Relaxed point defects in AgBa2ScO4 (P4/mmm)

Each is one defect in a periodic cell, named by the atoms that it adds and removes. Nearby atoms may have rearranged, and its site needn't be the most stable one. Unless it was free, the lattice is the bulk crystal's, which may come from another functional.

One interstitial He atom (Ag2Ba4HeO8Sc2), relaxed in r2SCAN with the lattice free:
17
Lattice="-4.1305 -4.1302 0 0 -4.1302 8.4993 0.0001 16.5207 -16.9986" pbc="T T T"
Sc -0.049 12.423 -12.828
Ba -2.115 10.36 -10.935
O -0.089 12.441 -10.614
He -2.115 6.691 -8.578
O -0.01 8.311 -6.542
Ba -2.115 6.205 -6.112
O -2.115 4.162 -4.301
Sc -0.049 4.163 -4.328
O -0.049 6.23 -4.328
Ba -2.115 2.075 -2.545
O -0.01 4.181 -2.115
Ag -4.086 0.083 -0.079
Ag -0.143 0.083 -0.079
O -0.089 0.051 1.957
Ba -2.115 -2.031 2.279
O -2.115 -4.098 4.144
O -0.049 -2.03 4.171
